Relaxed structures from a DFT study of the reaction MoH2Cp2* → MoH2(cyclo[CCHCHCHCH])(Cp)* + H* on Mo(110) precovered with 11.4 NH per nm²

They can include metastable forms and reference structures, such as a clean host or a free molecule. Learned potentials proposed many of the starting structures, and made any amorphous part.

A slab (H20Mo100N20), relaxed in rev-vdW-DF2 with the first 50 atoms held:
140
Lattice="13.6343 0 0 -4.5448 12.8545 0 0 0 25" pbc="T T F"
Mo 0 0 6
Mo 2.727 0 6
Mo 5.454 0 6
Mo 8.181 0 6
Mo 10.907 0 6
Mo -0.909 2.571 6
Mo 1.818 2.571 6
Mo 4.545 2.571 6
Mo 7.272 2.571 6
Mo 9.998 2.571 6
Mo -1.818 5.142 6
Mo 0.909 5.142 6
Mo 3.636 5.142 6
Mo 6.363 5.142 6
Mo 9.089 5.142 6
Mo -2.727 7.713 6
Mo 0 7.713 6
Mo 2.727 7.713 6
Mo 5.454 7.713 6
Mo 8.181 7.713 6
Mo -3.636 10.284 6
Mo -0.909 10.284 6
Mo 1.818 10.284 6
Mo 4.545 10.284 6
Mo 7.272 10.284 6
Mo 0.909 1.286 8.226
Mo 3.636 1.286 8.226
Mo 6.363 1.286 8.226
Mo 9.089 1.286 8.226
Mo 11.816 1.286 8.226
Mo 0 3.856 8.226
Mo 2.727 3.856 8.226
Mo 5.454 3.856 8.226
Mo 8.181 3.856 8.226
Mo 10.907 3.856 8.226
Mo -0.909 6.427 8.226
Mo 1.818 6.427 8.226
Mo 4.545 6.427 8.226
Mo 7.272 6.427 8.226
Mo 9.999 6.427 8.226
Mo -1.818 8.998 8.226
Mo 0.909 8.998 8.226
Mo 3.636 8.998 8.226
Mo 6.363 8.998 8.226
Mo 9.089 8.998 8.226
Mo -2.727 11.569 8.226
Mo 0 11.569 8.226
Mo 2.727 11.569 8.226
Mo 5.454 11.569 8.226
Mo 8.181 11.569 8.226
Mo 2.734 0.002 10.441
Mo -0.023 0.085 10.424
Mo 7.298 2.469 10.44
Mo 10.026 2.523 10.434
Mo -0.932 2.64 10.429
Mo 1.814 2.576 10.432
Mo 6.391 5.037 10.416
Mo 5.486 7.627 10.427
Mo 0.004 7.745 10.448
Mo 4.576 10.205 10.448
Mo -0.896 10.297 10.436
Mo 7.302 10.289 10.445
Mo 4.548 2.519 10.472
Mo 3.644 5.106 10.464
Mo 9.139 5.092 10.466
Mo -1.834 5.205 10.493
Mo 0.905 5.159 10.462
Mo 2.743 7.689 10.458
Mo 8.234 7.701 10.485
Mo -2.741 7.759 10.538
Mo 1.832 10.261 10.457
Mo -3.636 10.35 10.48
Mo 0.924 12.815 10.453
Mo 3.668 12.766 10.456
Mo 6.397 12.839 10.459
Mo 0.921 1.44 12.563
Mo 0.134 3.937 12.643
Mo 7.4 5.973 12.628
Mo -2.801 11.79 12.583
Mo 9.254 0.846 12.689
Mo 6.47 1.103 12.749
Mo 3.667 1.375 12.694
Mo 11.799 1.671 12.705
Mo 8.36 3.389 12.657
Mo 2.831 3.917 12.7
Mo 1.936 6.46 12.746
Mo -0.805 6.562 12.745
Mo 6.466 8.585 12.654
Mo 5.586 11.142 12.69
Mo 0.002 11.617 12.747
Mo 8.13 11.898 12.697
Mo 5.598 3.691 12.751
Mo 10.901 4.283 12.793
Mo 4.698 6.269 12.752
Mo 3.744 8.83 12.759
Mo 0.97 9.012 12.759
Mo -1.806 9.193 12.755
Mo 8.988 9.343 12.752
Mo 2.816 11.388 12.759
Mo 9.955 6.862 12.948
N 10.079 2.553 13.744
N 8.991 5.091 13.702
N 8.037 7.636 13.713
N 6.448 12.842 13.731
N 7.273 10.253 13.767
N 0.482 5.505 13.939
N -1.565 10.914 13.937
N 7.8 0.167 13.991
N 4.917 0.396 13.967
N 6.912 2.732 13.981
N 4.063 2.941 13.972
N 6.007 5.303 13.995
N 3.218 5.488 13.98
N 5.076 7.882 14.003
N 2.268 8.069 14.011
N -0.507 8.227 13.984
N 4.155 10.458 14.007
N 1.306 10.658 13.992
N 11.408 5.879 14.054
N 10.393 8.584 14.073
H 9.013 5.051 14.733
H 8.029 7.678 14.743
H 10.969 0.005 14.762
H 10.035 2.526 14.775
H 7.221 10.273 14.796
H 7.813 0.118 15.017
H 4.958 0.39 14.993
H 6.946 2.696 15.008
H 4.134 2.908 14.994
H 6.051 5.282 15.021
H 3.283 5.41 15.001
H 0.576 5.459 14.96
H 5.099 7.85 15.03
H 2.317 8.029 15.035
H -0.475 8.192 15.011
H 4.165 10.412 15.033
H 1.347 10.611 15.017
H -1.563 10.908 14.963
H -2.065 5.878 15.069
H 10.494 8.603 15.097
